Relaxed structures: I4/m Zr5Te4(100) on F-43m ZnS(110)

1 cell of Zr5Te4(100) on 2 of ZnS(110), with [001] along [1-10]; the film is strained by −0.6% and −1.9% in the plane and +1.3% along its normal. The learned potential PET-MAD placed the film on the substrate, for up to three pairs of terminations. DFT then relaxed up to 6 Å on each side of the interface, with the rest of the substrate held and the rest of the film rigid, and the same atoms of each slab alone.

The interface (20 S, 12 Te, 20 Zn and 15 Zr atoms), relaxed in r2SCAN+rVV10:
67
Lattice="3.7975 0 0 0 10.7409 0 0 0 50.4" pbc="T T F"
S 3.796 4.121 7.365
S 3.796 9.491 7.365
Zn 1.896 3.067 7.93
Zn 1.896 8.438 7.93
Zn 0.002 5.366 9.305
Zn 0.002 10.737 9.305
S 1.9 1.343 9.406
S 1.9 6.714 9.406
Zn 1.9 2.696 11.313
S 0.001 4.047 11.263
Zn 1.9 8.066 11.313
S 0.001 9.418 11.263
Zn 0 0 13.183
S 1.899 1.343 13.183
Zn 0 5.37 13.183
S 1.899 6.713 13.183
Zn 1.899 2.685 15.082
S 0 4.028 15.082
Zn 1.899 8.056 15.082
S 0 9.398 15.082
Zn 0 0 16.981
S 1.899 1.343 16.981
Zn 0 5.37 16.981
S 1.899 6.713 16.981
Zn 1.899 2.685 18.88
S 0 4.028 18.88
Zn 1.899 8.056 18.88
S 0 9.398 18.88
Zn 0 0.064 20.72
S 1.899 1.399 20.836
Zn 0 5.34 20.776
S 1.899 6.684 20.763
Zn 1.899 8.054 22.628
S 0 9.368 22.558
S 0.001 4.046 22.699
Zn 1.899 2.682 22.856
Zn 0.001 0.186 24.176
Zn 3.797 5.67 24.393
S 1.898 6.958 24.652
S 1.9 1.229 24.76
Te 3.797 3.794 26.27
Zr 1.898 5.808 27.149
Zr 1.898 2.379 27.833
Te 3.797 7.478 28.566
Zr 3.796 4.396 29.188
Te 3.797 1.286 29.72
Zr 1.897 6.477 30.587
Zr 1.898 2.947 31.231
Te 1.899 9.189 31.565
Te 3.795 4.975 32.222
Zr 0.001 0.418 32.522
Zr 0.001 7.715 33.198
Te 1.897 2.048 34.035
Zr 1.899 9.766 34.62
Te 1.9 6.739 35.202
Zr 3.794 1.084 36.047
Zr 3.797 8.369 36.718
Te 0.001 3.815 37.016
Te 1.896 10.342 37.667
Zr 1.901 5.83 38.007
Zr 1.9 2.314 38.691
Te 3.797 7.516 39.519
Zr 0.001 4.41 40.041
Te 0.001 1.359 40.732
Zr 1.898 6.323 41.354
Zr 1.898 3.149 42.006
Te 0 5.031 43.14

The strained slab of I4/m Zr5Te4(100) alone (12 Te and 15 Zr atoms), relaxed in r2SCAN+rVV10:
27
Lattice="3.7975 0 0 0 10.7409 0 0 0 30.24" pbc="T T F"
Te 3.796 3.733 6.614
Zr 1.897 5.609 7.738
Zr 1.897 2.402 8.383
Te 3.796 7.389 9.044
Zr 3.796 4.32 9.686
Te 3.796 1.235 10.222
Zr 1.898 6.442 11.081
Zr 1.898 2.897 11.721
Te 1.9 9.147 12.069
Te 3.796 4.933 12.722
Zr 0.001 0.376 13.023
Zr 0.002 7.673 13.699
Te 1.898 2.007 14.535
Zr 1.899 9.724 15.12
Te 1.901 6.698 15.702
Zr 3.794 1.043 16.547
Zr 0 8.327 17.219
Te 0.002 3.773 17.517
Te 1.897 10.301 18.167
Zr 1.901 5.789 18.507
Zr 1.901 2.272 19.192
Te 0 7.474 20.019
Zr 0.002 4.368 20.541
Te 0.001 1.318 21.233
Zr 1.898 6.282 21.855
Zr 1.899 3.107 22.506
Te 0.001 4.99 23.641
